Relaxed surfaces of NbPO5 (C2/c)

Miller indices refer to the conventional cell with roughly a = 8.2 Å, b = 5.5 Å, c = 15.9 Å, beta = 111.7°. A slab's termination, or an adsorbate's site, needn't be the most stable one. Unless it was free, the lattice is the bulk crystal's, which may come from another functional.

A (001) slab (8 Nb, 40 O and 8 P atoms), relaxed in r2SCAN:
56
Lattice="4.9251 0 0 -1.1907 9.1148 0 0 0 29.5293" pbc="T T F"
O 2.313 2.333 7.735
O -0.227 6.94 7.67
O 1.469 8.874 7.818
O -0.26 3.364 7.986
P 0.164 8.292 8.301
O 0.225 0.188 8.377
Nb 0.181 5.073 8.473
Nb 3.554 1.626 8.615
O 1.894 5.104 8.558
O 0.485 7.753 9.84
O 2.364 0.963 10.194
O -0.463 5.059 10.328
O 4.059 2.604 10.354
P 0.778 8.843 10.957
P 3.966 3.862 11.179
O -0.61 9.051 11.602
O 2.524 4.177 11.653
O 1.797 8.351 11.964
O -0.02 3.698 12.374
Nb 4.472 0.138 13.244
O 3.26 1.623 13.282
Nb 1.481 4.664 13.291
O 0.332 6.185 13.331
O 1.041 0.878 14.008
O 3.059 5.365 13.961
O 3.465 7.62 14.336
O 1.698 3.102 14.468
P 2.432 1.636 14.734
P -0.626 6.194 14.734
O 3.166 0.171 15
O 0.208 4.767 15.132
O 3.822 2.395 15.46
O 0.614 7.023 15.507
O 3.34 6.202 16.137
O 1.603 1.65 16.185
Nb 0.391 3.135 16.224
Nb 2.192 7.723 16.177
O 3.693 8.689 17.093
O 1.876 4.036 17.504
O 1.149 8.21 17.814
O 4.282 3.337 17.865
P -0.293 8.525 18.288
P 2.895 3.544 18.511
O 0.804 0.669 19.114
O -0.79 7.328 19.139
O 2.499 2.31 19.274
O 3.188 4.635 19.628
Nb 1.309 1.646 20.853
O 1.779 7.283 20.909
Nb 3.491 7.314 20.995
O -0.287 3.084 21.091
P 3.509 4.096 21.166
O -0.992 9.023 21.481
O 2.204 3.514 21.649
O 2.551 0.94 21.732
O 3.899 5.448 21.798

A (001) slab (4 Nb, 20 O and 4 P atoms), relaxed in r2SCAN with the first 11 atoms held:
28
Lattice="4.9251 0 0 -1.8672 4.5574 0 0 0 29.0795" pbc="T T F"
O 0.058 3.933 11.976
O 1.492 1.823 12.489
Nb 0.097 2.837 13.621
O 4.06 1.187 13.671
O -1.162 3.992 14.315
O 1.493 3.631 14.765
P 4.408 0.347 15.087
O 0.531 1.619 15.41
O 3.186 1.259 15.86
O 2.889 4.064 16.504
Nb 1.927 2.414 16.554
O 0.823 4.043 7.553
O -0.201 1.584 8.012
P 0.034 3.049 8.416
O -1.399 3.561 8.655
Nb 3.93 0.137 9.212
O 0.913 3.105 9.693
O 2.571 1.091 10.298
O 0.162 0.584 10.734
P 1.542 0.75 11.424
O 0.578 3.445 17.631
O 1.795 1.245 18.104
P 0.055 4.378 18.723
O -1.302 3.861 19.189
O 0.945 4.506 19.939
Nb 4.592 0.012 20.882
O 0.282 1.621 21.104
O 2.946 3.674 22.342

A (10-2) slab (16 Nb, 80 O and 16 P atoms), relaxed in r2SCAN with the first 52 atoms held:
112
Lattice="5.4882 0 0 0 18.0998 0 0 0 29.1692" pbc="T T F"
O 2.345 7.423 11.781
O 3.143 16.473 11.781
O 0.554 5.788 12.354
O 4.935 14.838 12.354
O 3.248 3.964 12.714
O 2.24 13.014 12.714
Nb 5.154 4.074 12.783
Nb 0.334 13.124 12.783
P 2.744 2.371 12.918
O 1.103 2.727 12.862
P 1.477 6.895 12.918
P 2.744 11.42 12.918
O 4.385 11.777 12.862
P 4.011 15.945 12.918
O 4.385 2.014 12.974
O 1.103 11.064 12.974
Nb 0.334 0.667 13.053
O 2.24 0.777 13.122
Nb 5.154 9.717 13.053
O 3.248 9.827 13.122
O 0.554 8.003 13.483
O 4.935 17.053 13.483
O 2.345 6.368 14.055
O 3.143 15.418 14.055
O 2.821 2.624 14.607
O 5.411 4.488 14.562
O 2.667 11.674 14.607
O 0.077 13.538 14.562
O 0.399 0.744 15.114
O 5.089 9.794 15.114
O 3.298 8.158 15.687
O 2.19 17.208 15.687
O 0.504 6.334 16.047
O 4.984 15.384 16.047
Nb 2.41 6.445 16.116
Nb 3.078 15.495 16.116
O 3.847 5.097 16.195
O 1.641 14.147 16.195
P 1.267 0.216 16.251
O 1.641 4.385 16.307
P 0 4.741 16.251
P 4.222 9.266 16.251
O 3.847 13.435 16.307
P 0 13.791 16.251
Nb 3.078 3.037 16.386
Nb 2.41 12.087 16.386
O 4.984 3.148 16.455
O 0.504 12.198 16.455
O 2.19 1.324 16.815
O 3.298 10.374 16.815
O 5.089 8.739 17.388
O 0.399 17.788 17.388
O 2.814 0.62 7
O 2.674 9.67 7
O 2.285 6.447 7.983
O 3.203 15.497 7.983
Nb 2.599 0.906 8.637
Nb 2.889 9.956 8.637
O 0.607 0.83 8.816
O 4.881 9.88 8.816
O 3.288 2.785 8.894
O 2.2 11.835 8.894
O 1.402 8.878 9.47
O 4.086 17.928 9.47
Nb 2.134 6.788 9.631
O 3.647 8.197 9.594
Nb 3.354 15.838 9.631
O 1.841 17.247 9.594
O 0.157 7.058 9.744
P 5.26 8.617 9.726
O 5.331 16.108 9.744
P 0.228 17.667 9.726
O 2.585 4.815 10.229
O 2.903 13.865 10.229
P 3.364 3.496 10.257
P 2.124 12.546 10.257
O 4.809 3.745 10.737
O 0.679 12.795 10.737
O 0.271 0.142 11.24
O 2.734 2.315 11.164
O 5.218 9.191 11.24
O 2.754 11.365 11.164
O 2.473 6.97 17.929
O 3.015 16.02 17.929
O 0.01 4.796 18.006
O 5.478 13.846 18.006
O 3.423 3.367 18.433
O 2.065 12.417 18.433
O 0.159 2.297 18.94
P 4.868 3.615 18.912
O 5.329 11.347 18.94
P 0.62 12.665 18.912
O 2.587 0.053 19.425
P 2.516 7.544 19.444
O 2.901 9.103 19.425
P 2.972 16.594 19.444
Nb 0.61 0.324 19.538
Nb 4.878 9.374 19.538
O 0.903 7.965 19.576
O 4.585 17.015 19.576
O 4.146 7.283 19.699
O 1.342 16.333 19.699
O 4.944 4.326 20.276
O 0.544 13.376 20.276
O 2.137 6.281 20.353
O 3.351 15.331 20.353
Nb 0.145 6.206 20.532
Nb 5.343 15.256 20.532
O 0.459 0.664 21.186
O 5.029 9.714 21.186
O 5.418 6.492 22.169
O 0.07 15.542 22.169
